Relaxed point defects in BaSr2Sc2O5Cu2Se2 (I4/mmm)

Each is one defect in a periodic cell, named by the atoms that it adds and removes. Nearby atoms may have rearranged, and its site needn't be the most stable one. Unless it was free, the lattice is the bulk crystal's, which may come from another functional.

O in place of one Ba atom (Ba8Cu18O46Sc18Se18Sr18, charge -2), relaxed in r2SCAN:
126
Lattice="12.3779 0 0 0 12.3779 0 6.1889 6.1889 13.3715" pbc="T T T"
Ba 2.072 2.055 0.025
Ba 6.211 2.098 0.027
Ba 10.316 2.076 0.011
O 4.063 3.82 0.035
O 8.364 4.021 0.006
O 12.381 4.143 0.011
O 12.381 8.234 0.012
O 8.365 8.354 0.007
O 4.062 8.559 0.036
Ba 2.071 10.323 0.02
Ba 6.213 10.277 0.024
Ba 10.315 10.304 0.003
O 4.145 12.376 0.013
O 8.285 12.378 0.004
O 12.37 12.377 0.005
Ba 2.046 6.187 0.087
Sc 4.174 4.137 1.978
Sc 12.378 4.128 2.03
Sc 8.223 4.158 1.986
Sc 4.173 8.242 1.98
Sc 8.223 8.22 1.987
Sc 12.378 8.248 2.03
Sc 4.142 12.377 2.034
Sc 8.261 12.378 2.02
Sc 12.379 12.377 2.022
O 8.269 2.063 2.308
O 12.382 2.063 2.297
O 2.071 4.121 2.298
O 10.319 4.127 2.31
O 4.072 6.189 2.315
O 8.314 6.188 2.345
O 12.386 6.188 2.312
O 2.07 8.257 2.296
O 10.319 8.251 2.305
O 8.27 10.315 2.303
O 12.381 10.314 2.295
O 2.066 12.375 2.287
O 6.204 12.376 2.288
O 10.323 12.375 2.315
O 4.132 2.049 2.369
O 6.199 4.063 2.368
O 6.199 8.313 2.361
O 4.129 10.328 2.37
Sr 6.186 6.19 3.671
Sr 2.083 2.076 3.783
Sr 6.2 2.059 3.803
Sr 10.306 2.077 3.783
Sr 2.083 6.189 3.795
Sr 10.319 6.191 3.799
Sr 2.08 10.298 3.787
Sr 6.201 10.317 3.8
Sr 10.307 10.299 3.785
Se 12.387 4.124 5.235
Se 12.383 8.25 5.238
Se 8.255 12.379 5.244
Se 12.386 12.377 5.217
Se 4.127 4.133 5.276
Se 8.255 4.132 5.266
Se 4.127 8.246 5.272
Se 8.255 8.248 5.266
Se 4.135 12.376 5.251
Cu 10.342 4.15 6.686
Cu 14.415 4.146 6.684
Cu 6.193 4.222 6.663
Cu 4.225 6.196 6.678
Cu 8.228 6.194 6.687
Cu 12.384 6.183 6.68
Cu 6.193 8.186 6.665
Cu 10.337 8.229 6.691
Cu 14.415 8.224 6.681
Cu 4.148 10.337 6.685
Cu 8.242 10.325 6.68
Cu 12.377 10.338 6.684
Cu 6.196 12.379 6.687
Cu 10.342 12.374 6.692
Cu 14.416 12.371 6.678
Cu 4.145 14.417 6.682
Cu 8.234 14.434 6.688
Cu 12.376 14.415 6.682
Se 10.323 6.189 8.134
Se 14.473 6.186 8.128
Se 6.194 10.295 8.124
Se 10.319 10.301 8.077
Se 14.463 10.303 8.093
Se 6.189 14.471 8.122
Se 10.32 14.455 8.075
Se 14.464 14.45 8.09
Se 6.219 6.196 8.192
Sr 8.156 12.38 9.514
Sr 12.391 8.249 9.582
Sr 8.297 8.28 9.619
Sr 16.507 8.267 9.608
Sr 12.53 12.378 9.571
Sr 16.521 12.378 9.59
Sr 8.297 16.479 9.618
Sr 12.392 16.509 9.58
Sr 16.505 16.488 9.612
O 10.341 12.382 10.554
O 12.4 10.275 10.987
O 14.533 12.377 11.021
O 12.399 14.487 10.983
O 8.273 6.191 11.097
O 12.396 6.191 11.093
O 16.524 6.191 11.079
O 6.222 8.261 11.095
O 10.338 8.252 11.069
O 14.456 8.252 11.076
O 16.521 10.303 11.079
O 8.292 10.37 11.09
O 6.181 12.378 11.062
O 8.291 14.389 11.091
O 16.52 14.45 11.081
O 6.22 16.494 11.093
O 10.337 16.505 11.065
O 14.455 16.502 11.077
Sc 6.206 6.188 11.362
Sc 10.339 6.188 11.371
Sc 14.453 6.188 11.362
Sc 6.206 10.327 11.373
Sc 10.383 10.325 11.432
Sc 14.417 10.344 11.402
Sc 6.205 14.43 11.372
Sc 10.382 14.437 11.433
Sc 14.415 14.409 11.403
O 10.482 12.38 12.038
Ba 16.439 12.375 13.367

O in place of one Ba atom (Ba8Cu18O46Sc18Se18Sr18, charge -4), relaxed in r2SCAN:
126
Lattice="12.3779 0 0 0 12.3779 0 6.1889 6.1889 13.3715" pbc="T T T"
O -0.001 0.03 -0.001
O 12.377 4.068 0.004
Ba 2.106 6.202 0.045
Ba 10.278 6.211 0.049
Ba 2.081 10.267 0.027
Ba 10.303 10.261 0.029
O 6.187 8.143 0.601
Sc 4.564 8.13 1.782
Sc 7.809 8.129 1.777
Sc 4.178 4.144 1.965
Sc 8.215 4.146 1.972
Sc 12.383 4.116 2.018
Sc 12.392 8.221 1.986
Sc 12.384 12.338 2.013
Sc 4.149 12.352 1.976
Sc 8.243 12.351 1.979
O 4.245 10.271 2.174
O 8.151 10.268 2.178
O 4.113 2.036 2.309
O 8.287 2.036 2.31
O 12.382 2.033 2.305
O 2.079 4.107 2.292
O 10.314 4.11 2.298
O 4.154 6.151 2.338
O 8.241 6.156 2.333
O 12.39 6.155 2.27
O 2.05 8.213 2.302
O 10.363 8.216 2.303
O 12.392 10.293 2.268
O 2.085 12.325 2.271
O 10.308 12.319 2.277
O 6.197 12.423 2.266
O 6.198 3.99 2.36
O 6.192 8.193 3.086
Sr 2.087 2.047 3.749
Sr 2.13 6.237 3.735
Sr 10.27 6.24 3.733
Sr 2.166 10.184 3.686
Sr 10.236 10.184 3.692
Sr 6.2 2.023 3.779
Sr 10.307 2.044 3.755
Sr 6.202 10.35 3.848
Sr 6.198 6.045 3.881
Se 12.403 12.325 5.149
Se 12.406 4.125 5.203
Se 4.127 12.323 5.215
Se 8.286 12.334 5.234
Se 4.134 4.075 5.289
Se 8.298 4.088 5.284
Se 12.412 8.235 5.259
Se 4.114 8.216 5.401
Se 8.331 8.22 5.4
Cu 12.335 10.316 6.642
Cu 12.341 14.368 6.62
Cu 6.23 4.154 6.714
Cu 10.425 4.169 6.678
Cu 14.419 4.162 6.679
Cu 4.063 6.118 6.726
Cu 8.214 6.124 6.73
Cu 12.339 6.182 6.665
Cu 6.234 8.224 6.723
Cu 10.403 8.241 6.718
Cu 14.448 8.266 6.736
Cu 4.065 10.329 6.714
Cu 8.221 10.325 6.714
Cu 10.432 12.347 6.653
Cu 14.411 12.349 6.652
Cu 6.195 12.374 6.68
Cu 4.103 14.329 6.661
Cu 8.196 14.377 6.667
Se 10.296 14.435 8.041
Se 14.41 14.434 8.045
Se 6.164 10.331 8.137
Se 10.317 10.338 8.129
Se 14.389 10.345 8.136
Se 6.16 14.434 8.088
Se 6.162 6.172 8.175
Se 10.306 6.173 8.162
Se 14.393 6.179 8.163
Sr 8.248 8.273 9.581
Sr 12.368 8.267 9.574
Sr 16.491 8.273 9.583
Sr 8.246 12.369 9.575
Sr 16.493 12.371 9.585
Sr 8.262 16.485 9.596
Sr 12.368 16.49 9.566
Sr 16.475 16.481 9.599
Sr 12.368 12.384 9.666
O 8.228 14.436 10.924
O 16.516 14.436 10.932
O 12.37 14.49 10.903
O 10.297 8.261 11.025
O 14.444 8.261 11.031
O 12.372 10.252 11.031
O 10.25 12.367 10.99
O 14.487 12.369 10.996
O 8.24 6.205 11.052
O 12.371 6.218 11.051
O 16.504 6.204 11.05
O 6.181 8.249 11.053
O 8.243 10.297 11.064
O 16.501 10.298 11.063
O 6.185 12.365 11.068
O 6.184 16.506 11.067
O 10.305 16.513 11.078
O 14.433 16.512 11.078
Sc 10.296 6.208 11.322
Sc 14.449 6.206 11.323
Sc 6.185 14.43 11.32
Sc 6.183 6.182 11.362
Sc 6.183 10.317 11.37
Sc 10.336 10.351 11.385
Sc 14.408 10.353 11.39
Sc 10.34 14.395 11.406
Sc 14.401 14.395 11.413
Ba 12.376 16.664 13.23
O 14.451 6.247 13.34
O 10.309 6.254 13.338
O 6.197 14.422 13.33
O 9.829 14.463 13.284
O 14.926 14.465 13.287
Ba 8.254 8.253 13.369
Ba 12.382 8.32 13.36
Ba 16.499 8.254 13.37
O 10.218 10.162 13.36
O 14.542 10.167 13.366

O in place of one Sr atom (Ba9Cu18O46Sc18Se18Sr17, charge -2), loosely relaxed in r2SCAN:
126
Lattice="12.3779 0 0 0 12.3779 0 6.1889 6.1889 13.3715" pbc="T T T"
O 8.318 4.047 0.003
O 0.013 4.09 0.011
O 4.059 4.059 0.001
O 12.374 8.236 0.026
O 4.057 8.299 0.007
O 8.361 8.286 0.01
O 0.005 12.373 0.012
O 8.276 12.36 0.001
Sc 4.113 4.116 1.995
Sc 8.249 4.112 1.999
Sc 12.374 4.108 2.019
Sc 4.115 8.244 1.998
Sc 8.261 8.24 1.998
Sc 12.373 8.237 2.032
Sc 4.118 12.351 2.004
Sc 8.249 12.361 2.013
Sc 12.372 12.37 2.016
O 6.178 4.108 2.246
O 4.107 2.041 2.272
O 8.252 2.044 2.296
O 12.373 2.05 2.323
O 2.05 4.114 2.337
O 10.316 4.113 2.312
O 4.096 6.182 2.275
O 8.267 6.179 2.269
O 12.375 6.172 2.339
O 2.051 8.243 2.327
O 10.319 8.241 2.337
O 6.186 8.253 2.266
O 4.109 10.301 2.318
O 8.257 10.303 2.302
O 12.372 10.307 2.31
O 2.054 12.358 2.311
O 6.179 12.351 2.286
O 10.312 12.363 2.306
Sr 6.156 2.045 3.712
Sr 6.17 6.189 3.712
Sr 2.062 2.048 3.789
Sr 10.307 2.056 3.799
Sr 2.049 6.178 3.809
Sr 10.317 6.181 3.799
Sr 2.045 10.309 3.808
Sr 6.175 10.293 3.782
Sr 10.314 10.304 3.8
Se 8.163 4.181 5.129
Se 4.13 4.118 5.208
Se 8.24 8.242 5.235
Se 8.178 12.347 5.193
Se 4.09 12.355 5.246
Se 4.131 8.233 5.252
Se 12.378 8.298 5.286
Se 12.293 12.435 5.304
Se 12.285 4.11 5.37
Cu 8.005 14.492 6.413
Cu 6.144 4.113 6.646
Cu 12.931 14.428 6.634
Cu 10.042 4.052 6.679
Cu 14.5 4.129 6.683
Cu 4.152 6.181 6.681
Cu 8.256 6.19 6.679
Cu 12.393 6.273 6.691
Cu 6.193 8.212 6.687
Cu 10.29 8.223 6.731
Cu 14.447 8.263 6.747
Cu 4.07 10.298 6.724
Cu 8.319 10.29 6.727
Cu 10.158 12.28 6.685
Cu 6.107 12.36 6.664
Cu 4.4 14.424 6.666
Cu 12.41 10.483 6.791
Cu 14.359 12.313 6.763
Se 10.029 14.363 8.017
Se 10.319 6.129 8.115
Se 6.208 6.151 8.124
Se 14.468 6.166 8.127
Se 6.203 10.298 8.104
Se 14.794 14.425 8.129
Se 10.338 10.278 8.167
Se 14.444 10.299 8.193
Se 6.348 14.412 8.157
O 11.825 14.453 8.315
Sr 8.269 8.227 9.586
Sr 16.518 8.233 9.589
Sr 12.388 8.251 9.605
Sr 8.285 12.321 9.648
Sr 16.513 12.342 9.627
Sr 12.441 16.423 9.571
Sr 8.26 16.491 9.624
Sr 16.542 16.487 9.609
O 10.319 16.479 11.014
O 8.258 6.168 11.101
O 12.394 6.181 11.098
O 16.528 6.179 11.093
O 6.207 8.221 11.083
O 10.302 8.208 11.068
O 14.478 8.217 11.062
O 8.251 10.255 11.078
O 16.533 10.257 11.077
O 6.208 12.349 11.104
O 8.251 14.443 11.129
O 16.551 14.438 11.076
O 6.204 16.49 11.116
O 14.498 16.493 11.074
Sc 10.333 6.151 11.347
O 12.388 10.156 11.319
Sc 10.353 10.315 11.341
Sc 14.429 10.316 11.34
O 10.203 12.357 11.307
O 14.593 12.353 11.322
Sc 14.444 14.391 11.348
Sc 6.2 6.173 11.377
Sc 14.456 6.167 11.355
Sc 6.2 10.28 11.37
Sc 6.206 14.418 11.387
Sc 10.365 14.398 11.354
O 12.409 14.549 11.417
Ba 12.397 12.355 13.181
Ba 12.382 8.249 13.341
Ba 12.397 16.457 13.348
Ba 8.278 8.237 13.351
Ba 16.49 8.244 13.361
Ba 8.287 12.366 13.361
Ba 16.484 12.354 13.36
Ba 8.26 16.469 13.362
Ba 16.499 16.477 13.353
O 10.3 18.518 13.365

O in place of one Sr atom (Ba9Cu18O46Sc18Se18Sr17, charge -4), relaxed in r2SCAN:
126
Lattice="12.3779 0 0 0 12.3779 0 6.1889 6.1889 13.3715" pbc="T T T"
O 8.368 4.083 0.021
O 12.214 4.128 0.043
O 8.327 8.335 0.002
O 4.078 8.381 0.019
O 4.116 12.231 0.031
O 4.121 4.114 0.144
Sc 8.26 4.126 2.005
Sc 12.353 4.128 2.025
Sc 12.385 8.25 2.005
Sc 4.126 8.264 2
Sc 8.258 8.264 2.001
Sc 4.127 12.359 2.014
Sc 8.245 12.388 2.002
Sc 12.39 12.393 1.997
Sc 4.14 4.139 2.062
O 8.274 6.194 2.242
O 6.19 8.274 2.242
O 4.132 2.046 2.312
O 8.264 2.067 2.283
O 12.371 2.072 2.283
O 2.045 4.132 2.309
O 6.212 4.122 2.332
O 4.123 6.213 2.326
O 12.366 6.187 2.275
O 2.067 8.264 2.282
O 10.324 8.256 2.296
O 8.253 10.327 2.293
O 12.391 10.323 2.27
O 2.07 12.374 2.276
O 6.182 12.37 2.256
O 10.319 12.391 2.271
O 10.307 4.119 2.39
O 4.121 10.312 2.379
Sr 6.199 6.199 3.732
Sr 2.088 2.083 3.758
Sr 6.188 2.056 3.771
Sr 10.308 2.051 3.794
Sr 2.063 6.191 3.769
Sr 10.315 6.19 3.763
Sr 2.064 10.315 3.779
Sr 6.186 10.325 3.761
Sr 10.326 10.333 3.798
Se 8.163 8.17 5.145
Se 12.483 8.15 5.128
Se 8.133 12.475 5.127
Se 12.533 12.523 5.095
Se 4.132 4.117 5.248
Se 8.254 4.121 5.277
Se 12.389 4.135 5.262
Se 4.121 8.228 5.28
Se 4.123 12.366 5.284
Cu 10.374 7.928 6.532
Cu 7.933 10.374 6.518
Cu 10.336 4.066 6.69
Cu 6.192 4.152 6.7
Cu 14.459 4.172 6.745
Cu 4.146 6.136 6.727
Cu 8.275 6.199 6.659
Cu 12.374 6.2 6.691
Cu 6.196 8.318 6.682
Cu 14.352 8.414 6.717
Cu 4.143 10.267 6.708
Cu 12.67 10.624 6.727
Cu 6.205 12.376 6.697
Cu 14.45 12.487 6.738
Cu 4.148 14.446 6.732
Cu 8.326 14.357 6.725
Cu 12.484 14.5 6.715
Se 10.31 10.298 6.838
Cu 10.867 12.581 6.942
Se 6.213 6.223 8.133
Se 14.431 6.256 8.125
Se 6.221 14.448 8.133
Se 10.316 6.18 8.162
Se 6.201 10.329 8.187
Se 14.49 10.381 8.193
Se 10.34 14.466 8.189
Se 14.47 14.487 8.181
Sr 12.114 8.583 9.537
O 10.048 10.082 9.536
Sr 16.499 8.268 9.594
Sr 8.551 12.137 9.556
Sr 16.502 12.402 9.625
Sr 8.257 16.503 9.59
Sr 12.392 16.507 9.623
Sr 16.519 16.526 9.606
Sr 8.382 8.388 9.653
O 16.501 10.306 11.022
O 10.295 16.508 11.015
O 8.259 6.193 11.074
O 12.372 6.185 11.08
O 16.514 6.213 11.076
O 6.186 8.267 11.081
O 14.455 8.272 11.056
O 6.183 12.377 11.079
O 8.263 14.464 11.055
O 16.531 14.485 11.059
O 6.206 16.52 11.082
O 14.477 16.537 11.054
Sc 6.214 6.221 11.343
Sc 14.415 6.237 11.318
O 14.587 12.402 11.314
Sc 6.229 14.421 11.325
Sc 14.426 14.434 11.339
O 12.394 14.596 11.312
Sc 10.324 6.174 11.395
O 10.313 8.182 11.429
O 12.418 10.227 11.417
Sc 6.165 10.33 11.407
Sc 10.349 10.363 11.398
Sc 14.427 10.352 11.359
O 10.213 12.428 11.432
Sc 10.344 14.436 11.359
O 8.173 10.318 11.454
Ba 12.377 12.385 13.182
Ba 12.35 8.283 13.329
Ba 8.277 12.353 13.346
Ba 8.241 16.495 13.35
Ba 16.51 16.514 13.324
O 6.193 6.2 13.359
O 14.451 6.198 13.352
Ba 16.489 8.246 13.354
Ba 8.3 8.307 13.363
Ba 16.48 12.41 13.356
O 6.194 14.451 13.357
Ba 12.403 16.49 13.354

O in place of one Sr atom (Ba9Cu18O46Sc18Se18Sr17, charge -3, atomic moments summing to 0.8 μB), relaxed in r2SCAN:
126
Lattice="12.3779 0 0 0 12.3779 0 6.1889 6.1889 13.3715" pbc="T T T"
O 8.365 4.078 0.016
O 12.26 4.139 0.036
O 8.334 8.339 0
O 4.075 8.368 0.015
O 4.136 12.262 0.036
O 4.115 4.119 0.111
Sc 8.262 4.134 2.002
Sc 12.366 4.139 2.026
Sc 4.131 8.264 2.001
Sc 8.266 8.267 1.998
Sc 12.389 8.256 2.004
Sc 4.137 12.368 2.026
Sc 8.255 12.39 2.007
Sc 12.392 12.393 2.005
Sc 4.138 4.14 2.056
O 4.138 2.053 2.32
O 8.267 2.071 2.296
O 12.377 2.077 2.29
O 2.051 4.137 2.319
O 6.211 4.123 2.326
O 4.124 6.214 2.326
O 8.278 6.2 2.253
O 12.378 6.198 2.305
O 2.069 8.269 2.296
O 6.197 8.281 2.253
O 10.33 8.267 2.307
O 8.264 10.332 2.308
O 12.389 10.325 2.28
O 2.075 12.378 2.29
O 6.196 12.38 2.306
O 10.323 12.389 2.28
O 10.315 4.133 2.366
O 4.134 10.317 2.366
Sr 6.202 6.202 3.736
Sr 2.079 2.079 3.778
Sr 6.2 2.068 3.79
Sr 10.317 2.08 3.769
Sr 2.068 6.2 3.787
Sr 10.323 6.193 3.77
Sr 2.081 10.32 3.768
Sr 6.193 10.326 3.774
Sr 10.328 10.332 3.805
Se 8.202 8.199 5.146
Se 12.45 12.447 5.13
Se 12.452 8.216 5.18
Se 8.215 12.45 5.177
Se 4.136 4.135 5.251
Se 12.378 4.127 5.29
Se 8.251 4.152 5.272
Se 4.154 8.252 5.271
Se 4.137 12.379 5.294
Cu 10.323 8.038 6.548
Cu 8.035 10.311 6.552
Cu 12.693 10.392 6.559
Cu 10.394 12.696 6.56
Cu 10.296 4.14 6.72
Cu 14.458 4.142 6.734
Cu 6.189 4.155 6.693
Cu 4.151 6.188 6.693
Cu 8.237 6.233 6.713
Cu 12.364 6.207 6.692
Cu 6.239 8.24 6.713
Cu 14.448 8.325 6.726
Cu 4.125 10.289 6.727
Cu 6.227 12.366 6.705
Cu 14.403 12.393 6.708
Cu 8.316 14.44 6.722
Cu 12.397 14.38 6.721
Cu 4.141 14.46 6.735
Se 10.368 10.372 7.242
Se 14.437 6.23 8.119
Se 6.227 14.441 8.121
Se 14.45 14.451 8.143
Se 6.2 6.204 8.152
Se 10.312 6.23 8.154
Se 6.226 10.315 8.155
Se 14.468 10.36 8.179
Se 10.353 14.476 8.173
O 10.07 10.076 9.44
Sr 16.503 8.267 9.59
Sr 12.221 8.458 9.608
Sr 8.457 12.225 9.602
Sr 16.495 12.395 9.607
Sr 8.264 16.507 9.588
Sr 12.392 16.498 9.609
Sr 16.513 16.516 9.589
Sr 8.352 8.354 9.657
O 14.453 8.265 11.038
O 16.51 10.304 11.027
O 8.262 14.457 11.038
O 16.534 14.48 11.048
O 10.298 16.514 11.026
O 14.476 16.538 11.047
O 8.262 6.194 11.085
O 12.375 6.203 11.054
O 16.517 6.209 11.082
O 6.19 8.265 11.086
O 6.199 12.378 11.054
O 6.205 16.52 11.083
Sc 14.426 6.227 11.328
O 14.587 12.397 11.318
Sc 6.224 14.43 11.326
Sc 14.429 14.433 11.336
O 12.394 14.59 11.318
Sc 6.213 6.216 11.351
Sc 10.326 6.175 11.399
O 10.307 8.196 11.374
O 12.414 10.218 11.408
Sc 6.171 10.329 11.397
O 8.193 10.313 11.374
Sc 10.359 10.362 11.375
Sc 14.433 10.351 11.357
O 10.212 12.418 11.407
Sc 10.348 14.437 11.357
Ba 12.382 12.386 13.191
Ba 12.352 8.293 13.35
Ba 16.497 8.254 13.35
Ba 8.253 16.501 13.349
Ba 16.511 16.514 13.327
O 6.197 6.199 13.366
O 14.445 6.202 13.36
Ba 8.304 8.307 13.362
Ba 8.29 12.355 13.354
Ba 16.48 12.406 13.357
O 6.199 14.449 13.357
Ba 12.402 16.484 13.355

O in place of one Cu atom (Ba9Cu17O46Sc18Se18Sr18, charge -1), loosely relaxed in r2SCAN:
126
Lattice="12.3779 0 0 0 12.3779 0 6.1889 6.1889 13.3715" pbc="T T T"
O 4.146 0.049 -0.001
Ba 2.065 2.065 0.013
Ba 6.216 2.065 0
O 4.144 4.078 0
O 4.078 8.255 0.019
O 8.341 8.252 0.015
Sc 4.14 4.121 2.01
Sc 8.267 4.13 2.008
Sc 12.398 4.131 2.008
Sc 4.13 8.254 2.011
Sc 8.282 8.254 2.012
Sc 12.405 8.253 1.986
Sc 4.14 12.387 2.008
Sc 8.267 12.379 2.008
Sc 12.398 12.374 2.006
O 12.393 6.196 2.224
O 12.395 10.311 2.224
O 4.135 2.065 2.312
O 8.276 2.065 2.281
O 12.393 2.064 2.264
O 2.081 4.125 2.264
O 6.204 4.125 2.283
O 10.331 4.127 2.276
O 4.146 6.186 2.276
O 8.274 6.192 2.295
O 2.074 8.255 2.309
O 6.208 8.255 2.266
O 10.346 8.254 2.292
O 4.146 10.324 2.278
O 8.273 10.317 2.291
O 2.08 12.381 2.258
O 6.204 12.383 2.28
O 10.331 12.379 2.271
Sr 2.054 2.063 3.796
Sr 6.193 2.066 3.763
Sr 10.361 2.062 3.787
Sr 2.076 6.194 3.774
Sr 6.201 6.195 3.769
Sr 10.352 6.198 3.764
Sr 2.074 10.316 3.775
Sr 6.202 10.315 3.772
Sr 10.354 10.313 3.763
Se 4.141 4.128 5.247
Se 8.25 4.133 5.22
Se 12.441 4.178 5.152
Se 4.134 8.259 5.246
Se 8.267 8.262 5.25
Se 12.382 8.254 5.241
Se 12.442 12.335 5.15
Se 4.142 12.379 5.231
Se 8.25 12.377 5.213
Cu 10.426 4.28 6.557
Cu 12.432 6.157 6.641
Cu 10.425 12.205 6.561
Cu 7.874 14.425 6.639
Cu 6.194 4.15 6.673
Cu 14.405 4.083 6.668
Cu 4.153 6.19 6.681
Cu 8.279 6.186 6.657
Cu 6.183 8.225 6.681
Cu 10.344 8.224 6.675
Cu 14.42 8.221 6.688
Cu 4.156 10.347 6.683
Cu 8.286 10.35 6.66
Cu 12.43 10.358 6.653
Cu 6.187 12.369 6.677
Cu 14.407 12.4 6.682
Cu 3.957 14.42 6.674
Se 10.127 14.431 7.478
Se 6.217 6.183 8.128
Se 10.338 6.172 8.121
Se 14.459 6.173 8.123
Se 6.219 10.317 8.115
Se 10.34 10.311 8.117
Se 14.462 10.312 8.116
Se 6.05 14.444 8.149
Se 14.367 14.437 8.139
O 10.733 14.434 9.226
Sr 8.268 8.252 9.573
Sr 12.399 8.253 9.567
Sr 16.51 8.253 9.576
Sr 8.308 12.403 9.574
Sr 16.486 12.383 9.576
Sr 12.343 12.455 9.583
Sr 12.35 16.423 9.58
Sr 8.304 16.476 9.572
Sr 16.487 16.496 9.575
O 10.332 8.252 11.038
O 8.26 14.442 11.029
O 8.268 6.192 11.061
O 12.39 6.187 11.066
O 16.517 6.191 11.073
O 6.2 8.252 11.058
O 14.448 8.252 11.08
O 8.266 10.313 11.059
O 12.389 10.32 11.065
O 16.516 10.315 11.072
O 6.216 12.376 11.058
O 14.446 12.381 11.076
O 16.535 14.441 11.098
O 6.216 16.507 11.056
O 14.449 16.502 11.08
O 10.313 12.351 11.179
O 10.313 16.531 11.175
Sc 6.208 6.187 11.34
Sc 14.447 6.181 11.349
Sc 6.206 10.317 11.341
Sc 14.446 10.324 11.348
Sc 6.209 14.443 11.339
Sc 10.328 14.441 11.336
O 12.422 14.44 11.305
Sc 10.332 6.201 11.362
Sc 10.331 10.304 11.361
Sc 14.474 14.442 11.373
O 6.23 14.444 13.349
Ba 12.381 16.478 13.349
O 6.203 6.201 13.354
O 14.454 6.186 13.364
Ba 16.52 8.252 13.365
O 6.202 10.304 13.354
O 14.455 10.321 13.364
Ba 8.284 12.376 13.355
Ba 12.381 12.405 13.351
Ba 16.531 12.378 13.36
Ba 8.283 16.508 13.355
Ba 16.53 16.508 13.359

O in place of one Cu atom (Ba9Cu17O46Sc18Se18Sr18, charge -3), loosely relaxed in r2SCAN:
126
Lattice="12.3779 0 0 0 12.3779 0 6.1889 6.1889 13.3715" pbc="T T T"
O 3.766 8.251 0.028
O 8.615 8.252 0.029
Ba 6.186 6.024 0.097
Ba 6.187 10.48 0.097
Sc 4.098 4.112 2.017
Sc 8.274 4.111 2.014
Sc 12.375 4.133 1.969
Sc 4.098 8.251 1.958
Sc 8.273 8.25 1.956
Sc 12.375 8.252 1.981
Sc 4.098 12.391 2.016
Sc 8.273 12.391 2.012
Sc 12.376 12.372 1.97
O 12.375 6.19 2.207
O 12.376 10.316 2.211
O 4.1 2.063 2.309
O 8.272 2.062 2.307
O 12.374 2.063 2.271
O 2.05 4.107 2.282
O 6.186 4.097 2.262
O 10.32 4.109 2.282
O 4.121 6.176 2.263
O 8.254 6.176 2.259
O 6.186 8.253 2.296
O 4.122 10.328 2.261
O 8.253 10.327 2.258
O 2.051 12.396 2.279
O 6.186 12.407 2.259
O 10.32 12.394 2.273
O 2.035 8.253 2.373
O 10.335 8.253 2.372
Sr 2.047 6.186 3.749
Sr 10.324 6.19 3.749
Sr 10.326 10.317 3.749
Sr 2.017 2.062 3.828
Sr 6.185 2.062 3.759
Sr 10.349 2.061 3.823
Sr 6.187 6.21 3.753
Sr 2.046 10.321 3.75
Sr 6.187 10.296 3.757
Se 8.217 4.149 5.171
Se 4.144 4.155 5.183
Se 12.362 4.18 5.181
Se 12.377 8.244 5.207
Se 4.124 8.258 5.247
Se 8.247 8.255 5.247
Se 8.216 12.348 5.162
Se 12.362 12.334 5.182
Se 4.144 12.352 5.172
Cu 6.186 4.11 6.648
Cu 10.316 4.161 6.582
Cu 14.386 4.176 6.587
Cu 8.207 6.162 6.646
Cu 12.368 6.19 6.638
Cu 10.347 8.246 6.647
Cu 12.392 10.313 6.588
Cu 10.314 12.347 6.604
Cu 14.391 12.344 6.616
Cu 6.186 12.427 6.646
Cu 4.221 14.417 6.633
Cu 8.162 14.413 6.641
Cu 4.169 6.179 6.659
Cu 6.185 8.228 6.682
Cu 14.41 8.237 6.654
Cu 4.167 10.348 6.66
Cu 8.223 10.351 6.665
Se 10.212 14.444 7.901
Se 14.544 14.449 7.885
Se 6.188 6.166 8.125
Se 10.286 6.206 8.078
Se 14.461 6.209 8.085
Se 6.19 10.34 8.11
Se 10.301 10.295 8.071
Se 14.463 10.293 8.076
Se 6.188 14.449 8.113
Sr 12.379 12.297 9.359
Sr 12.375 16.583 9.357
Sr 8.252 8.255 9.555
Sr 12.376 8.258 9.555
Sr 16.502 8.255 9.556
Sr 8.322 12.461 9.58
Sr 16.425 12.461 9.573
Sr 8.322 16.417 9.581
Sr 16.426 16.417 9.577
O 12.378 14.432 10.128
O 8.259 6.17 11.042
O 16.494 6.171 11.044
O 6.187 8.251 11.019
O 10.281 8.252 11.035
O 14.469 8.252 11.032
O 8.258 10.335 11.041
O 16.493 10.335 11.039
O 6.182 12.378 11.044
O 8.253 14.44 11.049
O 16.492 14.439 11.046
O 6.182 16.504 11.044
O 12.374 6.272 11.063
O 12.374 10.234 11.065
O 10.399 12.372 11.069
O 14.355 12.37 11.07
O 10.4 16.509 11.074
O 14.352 16.511 11.073
Sc 6.188 6.172 11.304
Sc 10.319 6.185 11.338
Sc 14.431 6.186 11.336
Sc 6.187 10.33 11.303
Sc 10.319 10.319 11.337
Sc 14.43 10.318 11.335
Sc 6.185 14.441 11.304
Sc 10.675 14.439 11.379
Sc 14.086 14.439 11.377
O 12.379 14.442 12.517
O 6.188 6.238 13.322
Ba 8.235 8.253 13.348
Ba 12.375 8.253 13.348
Ba 16.515 8.251 13.347
O 6.184 10.264 13.321
Ba 8.263 12.436 13.264
Ba 16.485 12.43 13.267
O 6.181 14.446 13.336
Ba 8.268 16.446 13.264
Ba 16.482 16.453 13.267
O 10.292 6.241 13.359
O 14.454 6.244 13.356
O 10.292 10.264 13.359
O 14.458 10.261 13.356
